Relaxed structures from a DFT study of Cu on In's site in free-standing monolayer InSe

They can include metastable forms and reference structures, such as a clean host or a free molecule. Learned potentials proposed many of the starting structures, and made any amorphous part.

A slab (CuIn71Se72, charge -2), relaxed in HSE06:
144
Lattice="24.2335 0 0 -12.1167 20.9868 0 0 0 21" pbc="T T F"
Se 0 2.284 7.812
Se 4.02 2.319 7.843
Se 8.069 2.329 7.828
Se 12.115 2.331 7.823
Se 16.162 2.33 7.819
Se 20.213 2.321 7.831
Se -2.017 5.819 7.824
Se 2.018 5.817 7.829
Se 6.053 5.822 7.825
Se 10.094 5.828 7.823
Se 14.137 5.829 7.82
Se 18.18 5.824 7.818
Se -4.039 9.325 7.821
Se 0 9.324 7.822
Se 4.039 9.323 7.823
Se 8.078 9.327 7.823
Se 12.117 9.33 7.821
Se 16.155 9.329 7.821
Se -6.062 12.829 7.825
Se -2.021 12.826 7.824
Se 2.02 12.825 7.823
Se 6.061 12.827 7.822
Se 10.1 12.833 7.823
Se 14.134 12.834 7.825
Se -8.086 16.333 7.837
Se -4.044 16.326 7.83
Se -0.002 16.324 7.825
Se 4.041 16.325 7.822
Se 8.087 16.33 7.827
Se 12.119 16.346 7.84
Se -10.14 19.846 7.829
Se -6.071 19.824 7.838
Se -2.025 19.822 7.827
Se 2.021 19.822 7.822
Se 6.069 19.823 7.825
Se 10.139 19.844 7.812
In -1.954 3.45 9.086
In 1.952 3.449 9.093
In 6.021 3.476 9.081
In 10.085 3.489 9.074
In 14.148 3.489 9.069
In 18.211 3.476 9.07
In -4.021 6.978 9.073
In 0 6.974 9.079
In 4.02 6.978 9.078
In 8.064 6.989 9.073
In 12.116 6.996 9.07
In 16.168 6.99 9.069
In -6.054 10.496 9.072
In -2.017 10.487 9.073
In 2.017 10.486 9.073
In 6.054 10.496 9.072
In 10.096 10.508 9.071
In 14.137 10.508 9.072
In -8.084 14.016 9.082
In -4.044 13.996 9.078
In 0 13.991 9.074
In 4.044 13.996 9.073
In 8.084 14.016 9.076
In 12.116 14.034 9.078
In -6.077 17.5 9.091
In -2.027 17.49 9.079
In 2.026 17.49 9.073
In 6.077 17.499 9.079
In -10.106 17.57 9.103
In 10.105 17.571 9.091
In -8.152 20.953 9.104
In -4.064 20.979 9.084
In 0 20.981 9.074
In 4.063 20.979 9.074
In 8.153 20.953 9.087
In 24.228 0.003 9.53
In -1.923 3.41 11.893
In 1.923 3.409 11.9
In 6.017 3.474 11.877
In 10.085 3.489 11.872
In 14.149 3.489 11.867
In 18.215 3.475 11.866
In -4.016 6.974 11.87
In -0.001 6.968 11.881
In 4.015 6.974 11.876
In 8.064 6.989 11.871
In 12.117 6.995 11.868
In 16.169 6.989 11.866
In -6.054 10.496 11.87
In -2.017 10.486 11.872
In 2.017 10.486 11.872
In 6.053 10.496 11.87
In 10.096 10.508 11.869
In 14.137 10.508 11.87
In -8.085 14.021 11.879
In -4.044 13.996 11.877
In 0 13.991 11.873
In 4.044 13.997 11.872
In 8.085 14.022 11.874
In 12.117 14.039 11.874
In -6.082 17.503 11.892
In -2.027 17.491 11.878
In 2.027 17.491 11.873
In 6.082 17.503 11.88
In -10.123 17.617 11.91
In 10.126 17.616 11.898
In -8.201 20.945 11.911
In 8.202 20.947 11.894
In -4.069 20.978 11.882
In 0 20.981 11.872
In 4.069 20.978 11.871
Cu 0.002 -0.001 12.138
Se 4.024 2.325 13.13
Se 8.072 2.333 13.126
Se 12.118 2.333 13.118
Se 16.163 2.332 13.117
Se 20.207 2.324 13.117
Se -2.02 5.816 13.12
Se 2.018 5.817 13.123
Se 6.055 5.825 13.124
Se 10.096 5.83 13.119
Se 14.138 5.829 13.116
Se 18.178 5.823 13.116
Se -4.04 9.323 13.119
Se 0 9.326 13.123
Se 4.039 9.325 13.121
Se 8.078 9.327 13.118
Se 12.117 9.328 13.117
Se 16.155 9.326 13.117
Se -6.061 12.824 13.124
Se -2.019 12.823 13.123
Se 2.02 12.824 13.121
Se 6.061 12.826 13.12
Se 10.1 12.83 13.121
Se 14.132 12.829 13.123
Se -8.087 16.327 13.132
Se -4.038 16.322 13.13
Se 0.002 16.323 13.123
Se 4.04 16.323 13.123
Se 8.088 16.33 13.122
Se 12.115 16.338 13.128
Se -6.067 19.826 13.134
Se -2.019 19.823 13.126
Se 2.023 19.823 13.12
Se 6.069 19.827 13.12
Se -0.002 2.258 13.174
Se -10.161 19.858 13.188
Se 10.16 19.858 13.174

A slab (CuIn71Se72, charge +2), relaxed in HSE06:
144
Lattice="24.2335 0 0 -12.1167 20.9868 0 0 0 21" pbc="T T F"
Se 0 2.435 7.58
Se -2.065 5.977 7.701
Se 2.065 5.978 7.701
Se 6.1 5.851 7.843
Se 18.134 5.85 7.842
Se 0 9.419 7.786
Se 4.148 2.274 7.863
Se 8.114 2.319 7.884
Se 12.117 2.33 7.913
Se 16.119 2.318 7.884
Se 20.085 2.273 7.86
Se 10.11 5.837 7.907
Se 14.124 5.837 7.907
Se -4.072 9.383 7.855
Se 4.073 9.383 7.855
Se 8.097 9.359 7.921
Se 12.117 9.354 7.947
Se 16.136 9.359 7.921
Se -2.037 12.862 7.911
Se 2.037 12.862 7.911
Se -2.019 19.818 7.925
Se 2.019 19.818 7.926
Se -6.092 12.87 7.954
Se 6.093 12.87 7.955
Se 10.113 12.869 7.986
Se 14.121 12.869 7.986
Se -4.067 16.343 7.956
Se 0 16.34 7.953
Se 4.067 16.343 7.957
Se -8.133 16.389 8.03
Se 8.133 16.389 8.03
Se -6.055 19.803 7.962
Se 6.055 19.803 7.96
Se 12.116 16.373 8.054
Se -10.164 19.895 8.247
Se 10.163 19.895 8.245
In -2.072 3.6 8.738
In 2.07 3.6 8.739
In 0 7.08 8.968
In 6.137 3.54 9.113
In 18.097 3.54 9.112
In 4.094 7.05 9.072
In 8.101 7.019 9.149
In 16.132 7.019 9.149
In 20.14 7.05 9.072
In -2.029 10.511 9.109
In 2.029 10.511 9.109
In 8.099 0.009 9.182
In 12.117 0.004 9.172
In 16.135 0.008 9.181
In -0.001 0.351 9.165
In 10.11 3.508 9.162
In 14.123 3.508 9.162
In 12.117 7.009 9.174
In 6.077 10.521 9.168
In 10.103 10.518 9.203
In 14.131 10.518 9.203
In 18.156 10.521 9.168
In -8.095 14.023 9.242
In -4.052 14.006 9.192
In 0 13.994 9.164
In 4.051 14.006 9.192
In 8.096 14.024 9.242
In -2.032 17.497 9.193
In 2.031 17.497 9.193
In 4.124 0.012 9.257
In 20.109 0.013 9.256
In 12.117 14.009 9.275
In -6.062 17.486 9.257
In 6.063 17.487 9.257
In 10.128 17.457 9.397
In 14.105 17.456 9.397
In 2.132 3.416 11.549
In 22.1 3.415 11.548
Se 0 1.547 11.609
In 0 6.971 11.764
In 6.117 3.519 11.916
In 18.118 3.519 11.915
In 4.042 6.95 11.874
In 20.191 6.95 11.874
In -2.011 10.447 11.909
In 2.011 10.447 11.91
In 12.117 -0.002 11.976
In 10.101 3.502 11.965
In 14.133 3.502 11.965
In 8.084 6.998 11.951
In 12.117 6.995 11.977
In 16.15 6.997 11.951
In 6.042 10.458 11.972
In 10.093 10.491 12.007
In 14.141 10.492 12.007
In 18.192 10.458 11.971
In -8.067 13.971 12.043
In -4.032 13.967 11.994
In 0 13.959 11.967
In 4.032 13.967 11.994
In 8.067 13.972 12.044
In -2.024 17.481 11.996
In 2.023 17.481 11.996
In -4.014 20.984 11.981
In 4.015 20.984 11.981
In 12.117 13.984 12.079
In -6.043 17.464 12.057
In 6.043 17.465 12.056
In -8.022 20.933 12.062
In 8.022 20.934 12.061
In 10.091 17.449 12.192
In 14.142 17.448 12.192
Cu 12.116 20.484 12.881
Se -1.951 5.643 12.952
Se 1.951 5.644 12.952
Se 3.978 2.382 13.067
Se 20.256 2.382 13.068
Se 0 9.221 13.13
Se 8.069 2.338 13.222
Se 12.117 2.335 13.218
Se 16.165 2.338 13.222
Se 6.037 5.825 13.181
Se 10.088 5.828 13.218
Se 14.146 5.828 13.218
Se 18.196 5.825 13.18
Se -3.999 9.245 13.173
Se 3.999 9.245 13.173
Se 8.062 9.307 13.228
Se 12.117 9.317 13.242
Se 16.172 9.307 13.228
Se -6.031 12.777 13.247
Se -2.008 12.758 13.198
Se 2.008 12.758 13.198
Se 6.032 12.777 13.246
Se 0 16.293 13.215
Se -2.008 19.819 13.24
Se 2.009 19.819 13.239
Se 10.084 12.804 13.294
Se 14.15 12.804 13.294
Se -4.013 16.29 13.269
Se 4.013 16.29 13.268
Se -5.995 19.815 13.295
Se 5.995 19.815 13.296
Se -8.025 16.279 13.351
Se 8.025 16.28 13.351
Se 12.117 16.279 13.42
Se -9.98 19.792 13.386
Se 9.979 19.792 13.387

A slab (CuIn71Se72, charge +2), relaxed in HSE06:
144
Lattice="24.2335 0 0 -12.1167 20.9868 0 0 0 21" pbc="T T F"
Se 4.223 2.404 7.373
Se -9.914 19.657 7.38
Se -5.833 19.732 7.444
Se -7.944 16.144 7.508
Se 8.182 2.336 7.704
Se 2.026 5.939 7.668
Se 6.099 5.875 7.749
Se -3.932 16.239 7.7
Se 11.999 16.259 7.689
Se -1.894 19.797 7.749
Se 0.25 2.061 7.757
Se 10.139 5.834 7.815
Se 8.09 9.341 7.822
Se 12.126 9.307 7.846
Se 4.054 9.364 7.822
Se -6 12.714 7.793
Se -1.974 12.755 7.842
Se 10.072 12.806 7.833
Se 14.134 12.773 7.786
Se 0.078 16.296 7.828
Se 12.205 2.326 7.851
Se 14.183 5.806 7.915
Se 0.003 9.294 7.888
Se 16.182 9.269 7.889
Se 2.047 12.821 7.857
Se 6.07 12.843 7.864
Se 4.096 16.339 7.92
Se 8.092 16.353 7.934
Se 2.124 19.823 7.914
Se 16.268 2.323 8.028
Se 18.224 5.767 8.026
Se -3.992 9.199 7.956
Se 6.186 19.841 8.056
Se 20.286 2.262 8.247
Se -1.962 5.668 8.168
Se 10.226 19.859 8.21
In -7.87 20.976 8.482
In 14.233 17.293 8.626
In 2.259 3.532 8.669
In -6.004 17.438 8.797
In 6.134 3.493 8.89
In -3.963 20.954 8.897
In -1.691 3.231 9.011
In 10.153 3.496 9.048
In 4.076 7.017 9.005
In -8.035 13.925 8.973
In -4.008 13.95 9.033
In 12.117 13.963 9.028
In -1.972 17.464 9.01
In -11.666 20.684 8.989
In 8.115 7.008 9.054
In 12.131 6.99 9.117
In 18.196 10.44 9.133
In 2.041 10.501 9.107
In 6.084 10.506 9.095
In 10.106 10.484 9.097
In 14.141 10.469 9.094
In 0.021 13.976 9.1
In 4.056 13.988 9.138
In 8.087 13.986 9.132
In 2.05 17.476 9.147
In 0.056 20.976 9.098
In 14.167 3.486 9.181
In 0.106 6.999 9.15
In 16.157 6.982 9.203
In -2 10.471 9.159
In 10.142 17.391 9.228
In 6.084 17.468 9.245
In 20.187 6.943 9.307
In 4.095 20.96 9.253
In 18.19 3.51 9.37
In 8.118 20.912 9.495
In 4.046 0.142 11.251
In 2.165 3.671 11.447
In 14.021 17.398 11.4
Se -10.696 20.215 11.436
Se -0.625 2.554 11.464
In -6.125 17.517 11.597
In 6.008 3.479 11.705
In -4.132 20.97 11.699
In 10.048 3.492 11.847
In 4.041 7 11.819
In -4.073 14.021 11.831
In 12.101 14.018 11.837
In 16.112 14.061 11.777
In -2.065 17.492 11.807
In 0.054 7.041 11.946
In 8.072 6.993 11.853
In 12.081 7.003 11.919
In 2.017 10.508 11.909
In 6.06 10.489 11.897
In 10.089 10.5 11.899
In 14.108 10.517 11.895
In 18.119 10.558 11.932
In -0.023 13.998 11.901
In 4.023 13.978 11.939
In 8.067 13.994 11.935
In 1.977 17.475 11.947
In -0.072 20.978 11.896
In 14.051 3.498 11.981
In 16.085 7.033 12.008
In -2.04 10.527 11.957
In 6.024 17.459 12.05
In 10.076 17.543 12.029
In 20.055 7.101 12.095
In 3.968 20.956 12.051
Cu 23.58 0.221 12.178
In 18.009 3.551 12.16
In 8.016 20.878 12.278
Se 3.87 2.243 12.829
Se -6.318 19.878 12.787
In 21.861 3.678 12.945
Se -8.198 16.499 12.872
Se 7.966 2.292 12.995
Se 6.021 5.761 13.035
Se -4.167 16.399 12.989
Se 12.235 16.403 13.044
Se -2.167 19.826 13.05
Se 2.024 5.702 13.081
Se 10.05 5.805 13.134
Se 4.026 9.282 13.13
Se 8.068 9.305 13.142
Se 10.123 12.846 13.143
Se -6.124 12.93 13.099
Se 14.137 12.886 13.082
Se -0.089 16.332 13.142
Se 12.011 2.315 13.17
Se 14.072 5.838 13.226
Se -0.001 9.342 13.205
Se 12.102 9.341 13.162
Se 16.117 9.385 13.205
Se 1.985 12.818 13.177
Se 6.049 12.801 13.179
Se -2.072 12.875 13.153
Se 3.975 16.287 13.232
Se 1.901 19.802 13.218
Se 16.021 2.313 13.322
Se -4.089 9.441 13.258
Se 8.079 16.295 13.25
Se 18.092 5.893 13.372
Se -2.03 6.113 13.449
Se 5.915 19.761 13.39
Se 10.068 19.801 13.409
Se 19.904 2.264 13.627

A slab (CuIn71Se72, charge +1, net moment 1 μB), relaxed in HSE06:
144
Lattice="24.2335 0 0 -12.1167 20.9868 0 0 0 21" pbc="T T F"
Se 4.21 2.412 7.314
Se -7.949 16.154 7.45
Se -9.93 19.673 7.353
Se -5.843 19.742 7.389
Se 8.176 2.344 7.649
Se 2.009 5.947 7.631
Se -3.933 16.247 7.641
Se 12 16.265 7.629
Se 0.227 2.083 7.741
Se 6.091 5.877 7.693
Se -5.998 12.715 7.733
Se 14.137 12.774 7.726
Se -1.893 19.806 7.691
Se 12.211 2.333 7.796
Se 10.141 5.837 7.757
Se 0.003 9.288 7.848
Se 8.091 9.342 7.76
Se 12.13 9.307 7.785
Se 16.189 9.264 7.833
Se 4.054 9.368 7.758
Se -1.972 12.756 7.785
Se 2.049 12.828 7.791
Se 6.073 12.848 7.8
Se 10.074 12.808 7.771
Se 0.08 16.305 7.769
Se 14.193 5.808 7.862
Se -3.984 9.19 7.916
Se 4.101 16.351 7.858
Se 8.098 16.363 7.875
Se 2.134 19.836 7.863
Se 16.29 2.332 7.995
Se 18.241 5.761 7.989
Se 6.202 19.861 8.021
Se -1.949 5.651 8.141
Se 20.33 2.282 8.24
Se 10.228 19.876 8.191
In 4.238 0.006 8.438
In 2.254 3.539 8.648
In 14.228 17.305 8.578
In -6.008 17.447 8.736
In 6.115 3.494 8.834
In -3.967 20.96 8.837
In 4.06 7.018 8.95
In -8.031 13.93 8.909
In -1.972 17.472 8.948
In 10.154 3.497 8.989
In 8.11 7.007 8.991
In 2.041 10.504 9.046
In 6.08 10.508 9.03
In 10.108 10.485 9.032
In 14.15 10.466 9.032
In -4.006 13.952 8.971
In 0.023 13.98 9.038
In 12.12 13.97 8.965
In -11.671 20.727 8.975
In 0.061 20.983 9.041
In -1.671 3.25 9.115
In 14.183 3.488 9.131
In 0.096 6.999 9.149
In 12.139 6.988 9.057
In 18.206 10.435 9.077
In -1.997 10.468 9.116
In 4.057 13.997 9.07
In 8.09 13.996 9.068
In 2.056 17.486 9.087
In 16.179 6.974 9.154
In 10.147 17.406 9.176
In 6.091 17.484 9.188
In 4.108 20.971 9.217
In 20.211 6.928 9.288
In 18.224 3.51 9.358
In 8.122 20.939 9.495
In 4.024 0.143 11.206
In 14.02 17.414 11.349
In 2.039 3.621 11.413
Se -10.688 20.198 11.419
Se -0.614 2.623 11.514
In -6.127 17.524 11.536
In 5.966 3.476 11.647
In -4.138 20.977 11.638
In -8.117 14.065 11.712
In -2.065 17.499 11.744
In 12.048 -0.002 11.838
In 10.042 3.492 11.787
In 4.01 6.989 11.759
In 8.062 6.989 11.789
In 2.013 10.513 11.844
In 6.053 10.487 11.83
In 10.09 10.499 11.832
In 14.118 10.513 11.831
In -4.072 14.024 11.768
In -0.023 14.003 11.838
In 12.104 14.024 11.772
In 14.071 3.495 11.928
In -0.011 7.019 11.95
In 12.089 7 11.858
In -2.039 10.522 11.914
In 18.135 10.548 11.873
In 4.024 13.987 11.869
In 8.069 14.003 11.87
In 1.982 17.485 11.887
In 16.116 7.02 11.957
In 6.03 17.475 11.99
In 10.08 17.561 11.973
In 3.985 20.969 12.015
Cu 23.575 0.292 12.119
In 18.106 3.528 12.15
In 20.127 7.041 12.078
In 8.021 20.953 12.282
Se -6.317 19.881 12.727
Se 3.839 2.247 12.77
Se -8.195 16.5 12.811
Se 7.951 2.3 12.926
Se -4.166 16.406 12.923
Se 2.019 5.698 13.018
Se 6.012 5.764 12.967
Se -6.123 12.933 13.032
Se 14.14 12.886 13.013
Se 12.235 16.399 12.986
Se -2.169 19.834 12.985
Se 12.009 2.321 13.107
Se 10.048 5.809 13.067
Se 4.026 9.285 13.061
Se 8.068 9.306 13.072
Se 12.104 9.343 13.095
Se 0.016 9.373 13.15
Se 16.121 9.386 13.141
Se 1.991 12.831 13.108
Se 6.05 12.805 13.106
Se 10.124 12.845 13.073
Se -2.071 12.889 13.091
Se -0.088 16.34 13.075
Se 14.076 5.841 13.164
Se -4.091 9.439 13.193
Se 3.977 16.29 13.165
Se 8.083 16.298 13.188
Se 1.9 19.806 13.16
Se 16.03 2.325 13.264
Se 18.1 5.896 13.325
Se 5.918 19.747 13.342
Se 10.095 19.814 13.337
Se -2.027 6.145 13.443
Se 19.895 2.251 13.622
In -1.994 3.498 13.686

A slab (CuIn71Se72), relaxed in HSE06:
144
Lattice="24.2335 0 0 -12.1167 20.9868 0 0 0 21" pbc="T T F"
Se 4.051 2.339 7.795
Se 8.079 2.329 7.835
Se 12.117 2.332 7.819
Se 16.155 2.328 7.835
Se 20.182 2.339 7.795
Se -2.015 5.834 7.811
Se 2.015 5.833 7.811
Se 6.056 5.832 7.835
Se 10.097 5.829 7.821
Se 14.137 5.829 7.821
Se 18.178 5.832 7.835
Se -4.038 9.329 7.825
Se 0 9.319 7.84
Se 4.038 9.329 7.825
Se 8.078 9.327 7.819
Se 12.117 9.328 7.821
Se 16.156 9.327 7.819
Se -6.056 12.825 7.825
Se -2.018 12.826 7.824
Se 2.019 12.826 7.824
Se 6.056 12.825 7.825
Se 10.094 12.826 7.835
Se 14.14 12.826 7.835
Se -8.072 16.325 7.81
Se -4.046 16.328 7.839
Se 0 16.322 7.824
Se 4.047 16.327 7.84
Se 8.072 16.325 7.81
Se 12.117 16.309 7.794
Se -6.057 19.815 7.81
Se -2.018 19.82 7.825
Se 2.018 19.82 7.825
Se 6.057 19.815 7.811
Se 0 2.27 8.17
Se -10.151 19.852 8.169
Se 10.151 19.852 8.169
In 12.117 0.003 9.077
In 4.142 0.062 9.141
In 20.091 0.063 9.141
In 6.058 3.498 9.084
In 10.102 3.499 9.078
In 14.132 3.499 9.078
In 18.175 3.498 9.084
In 2.125 3.556 9.142
In 22.108 3.556 9.142
In -4.031 7 9.082
In 0 6.984 9.094
In 4.031 7 9.082
In 8.081 6.999 9.078
In 12.117 6.996 9.075
In 16.152 6.999 9.078
In -2.021 10.496 9.082
In 2.021 10.496 9.082
In 6.061 10.492 9.077
In 10.096 10.489 9.078
In 14.137 10.489 9.078
In 18.173 10.492 9.077
In -8.07 13.995 9.081
In -4.038 13.989 9.081
In 0 13.991 9.08
In 4.038 13.989 9.082
In 8.07 13.995 9.081
In 12.117 13.991 9.083
In 10.1 17.368 9.141
In 14.134 17.369 9.141
In -6.068 17.495 9.093
In -2.017 17.489 9.081
In 2.017 17.489 9.082
In 6.068 17.495 9.093
In -4.039 20.978 9.081
In 4.038 20.978 9.082
In 0 0 9.469
In 4.101 0.039 11.918
In 12.117 0.003 11.876
In 20.133 0.039 11.918
In 2.084 3.532 11.919
In 6.053 3.495 11.889
In 10.102 3.499 11.876
In 14.132 3.499 11.876
In 18.18 3.495 11.889
In 22.15 3.532 11.919
In -4.03 7.001 11.885
In 0 6.986 11.898
In 4.03 7.001 11.885
In 8.081 6.999 11.876
In 12.117 6.996 11.875
In 16.152 6.999 11.876
In -2.021 10.497 11.88
In 2.021 10.497 11.88
In 6.06 10.492 11.876
In 10.096 10.489 11.876
In 14.137 10.489 11.875
In 18.173 10.492 11.876
In -8.069 13.996 11.885
In -4.037 13.988 11.88
In 0 13.991 11.879
In 4.037 13.988 11.88
In 8.069 13.996 11.885
In 12.117 13.997 11.889
In 10.1 17.416 11.918
In 14.133 17.416 11.918
In -6.067 17.494 11.897
In -2.015 17.489 11.88
In 2.016 17.489 11.88
In 6.067 17.494 11.898
In -4.039 20.977 11.885
In 4.039 20.977 11.885
Cu 0 0.001 12.206
Se 0 2.27 12.841
Se -10.151 19.852 12.839
Se 10.152 19.852 12.838
Se 8.085 2.33 13.125
Se 12.117 2.332 13.133
Se 16.149 2.33 13.125
Se 6.06 5.837 13.125
Se 10.098 5.83 13.13
Se 14.135 5.83 13.13
Se 18.173 5.837 13.125
Se -4.042 9.334 13.133
Se 0 9.331 13.128
Se 4.042 9.334 13.133
Se 8.078 9.327 13.133
Se 12.117 9.326 13.13
Se 16.155 9.327 13.132
Se -6.054 12.82 13.132
Se -2.017 12.827 13.135
Se 2.017 12.827 13.136
Se 6.054 12.82 13.133
Se 10.092 12.82 13.125
Se 14.141 12.82 13.125
Se -4.036 16.321 13.128
Se 0 16.321 13.136
Se 4.036 16.321 13.128
Se -2.012 19.82 13.133
Se 2.012 19.82 13.133
Se 4.067 2.348 13.206
Se 20.166 2.348 13.206
Se -2.024 5.858 13.176
Se 2.024 5.858 13.176
Se -8.056 16.305 13.175
Se 8.056 16.305 13.175
Se 12.117 16.291 13.205
Se -6.031 19.811 13.175
Se 6.032 19.811 13.176

A slab (CuIn71Se72), relaxed in HSE06:
144
Lattice="24.2335 0 0 -12.1167 20.9868 0 0 0 21" pbc="T T F"
Se 4.046 2.336 7.815
Se 8.076 2.329 7.838
Se 12.115 2.333 7.812
Se 16.155 2.331 7.821
Se 20.188 2.35 7.779
Se -2.011 5.83 7.814
Se 2.015 5.824 7.823
Se 6.055 5.829 7.837
Se 10.097 5.829 7.816
Se 14.137 5.831 7.811
Se 18.18 5.836 7.824
Se -4.035 9.33 7.818
Se 0.001 9.315 7.838
Se 4.037 9.325 7.822
Se 8.078 9.325 7.812
Se 12.119 9.328 7.811
Se 16.158 9.329 7.809
Se -6.054 12.827 7.818
Se -2.018 12.826 7.818
Se 2.017 12.823 7.816
Se 6.055 12.821 7.812
Se 10.096 12.825 7.821
Se 14.144 12.826 7.824
Se -8.073 16.33 7.814
Se -4.049 16.331 7.839
Se -0.003 16.322 7.816
Se 4.042 16.325 7.823
Se 8.067 16.318 7.781
Se 12.129 16.308 7.778
Se -6.065 19.82 7.822
Se -2.022 19.821 7.823
Se 2.014 19.82 7.812
Se 6.048 19.814 7.781
Se 10.142 19.846 8.133
Se -0.001 2.26 8.184
Se -10.158 19.855 8.183
In 12.116 0.004 9.07
In 20.086 0.062 9.101
In 6.058 3.498 9.094
In 10.102 3.5 9.075
In 14.132 3.501 9.067
In 18.177 3.501 9.069
In 22.11 3.552 9.146
In -4.03 7.001 9.075
In 0.002 6.983 9.098
In 4.033 6.999 9.085
In 8.082 6.999 9.075
In 12.118 6.997 9.067
In 16.154 7.001 9.067
In -6.059 10.493 9.068
In -2.019 10.496 9.077
In 2.021 10.495 9.078
In 6.061 10.491 9.07
In 10.098 10.489 9.067
In 14.139 10.489 9.067
In -8.068 13.995 9.076
In -4.037 13.99 9.077
In 0 13.991 9.073
In 4.037 13.988 9.069
In 8.069 13.993 9.064
In 12.12 13.991 9.069
In 10.097 17.363 9.101
In 14.131 17.372 9.145
In -6.069 17.497 9.098
In -2.018 17.49 9.079
In 2.016 17.489 9.069
In 6.067 17.494 9.068
In -4.039 20.98 9.086
In 4.036 20.979 9.064
In 4.135 0.061 9.163
In 2.12 3.55 9.164
In 12.088 20.969 9.474
In 4.108 0.04 11.941
In 12.122 0.004 11.869
In 20.126 0.051 11.876
In 2.085 3.535 11.942
In 6.057 3.497 11.899
In 10.105 3.501 11.873
In 14.134 3.501 11.866
In 18.183 3.498 11.875
In 22.161 3.529 11.924
In -4.028 7.002 11.879
In 0.003 6.988 11.903
In 4.035 7.005 11.889
In 8.085 7.001 11.873
In 12.119 6.997 11.867
In 16.153 7 11.865
In -6.058 10.494 11.867
In -2.019 10.499 11.875
In 2.024 10.499 11.877
In 6.064 10.496 11.869
In 10.099 10.49 11.865
In 14.139 10.49 11.866
In -8.067 13.997 11.879
In -4.034 13.989 11.876
In 0.003 13.993 11.873
In 4.039 13.99 11.867
In 8.072 14 11.868
In 12.121 13.999 11.875
In 10.107 17.406 11.877
In 14.137 17.427 11.923
In -6.064 17.495 11.903
In -2.012 17.49 11.877
In 2.018 17.491 11.868
In 6.071 17.496 11.873
In -4.032 20.979 11.89
In 4.043 20.978 11.869
Cu 0.037 0.02 12.205
Se 10.172 19.866 12.751
Se 0.006 2.283 12.881
Se -10.135 19.852 12.876
Se 8.093 2.333 13.129
Se 12.122 2.333 13.127
Se 16.153 2.33 13.11
Se 6.067 5.842 13.129
Se 10.103 5.833 13.126
Se 14.138 5.831 13.121
Se 18.173 5.837 13.116
Se -4.041 9.336 13.126
Se 0.002 9.337 13.127
Se 4.047 9.342 13.13
Se 8.082 9.332 13.126
Se 12.119 9.328 13.121
Se 16.157 9.328 13.123
Se -6.052 12.819 13.127
Se -2.014 12.828 13.131
Se 2.022 12.831 13.128
Se 6.059 12.826 13.121
Se 10.094 12.824 13.11
Se 14.141 12.821 13.116
Se -4.03 16.32 13.128
Se 0.006 16.322 13.129
Se 4.044 16.326 13.111
Se -2.003 19.821 13.131
Se 2.02 19.821 13.121
Se 20.165 2.342 13.191
Se 4.076 2.353 13.222
Se -2.026 5.86 13.175
Se 2.03 5.87 13.185
Se -8.055 16.302 13.175
Se 8.063 16.314 13.152
Se 12.111 16.294 13.191
Se -6.018 19.81 13.186
Se 6.043 19.812 13.152
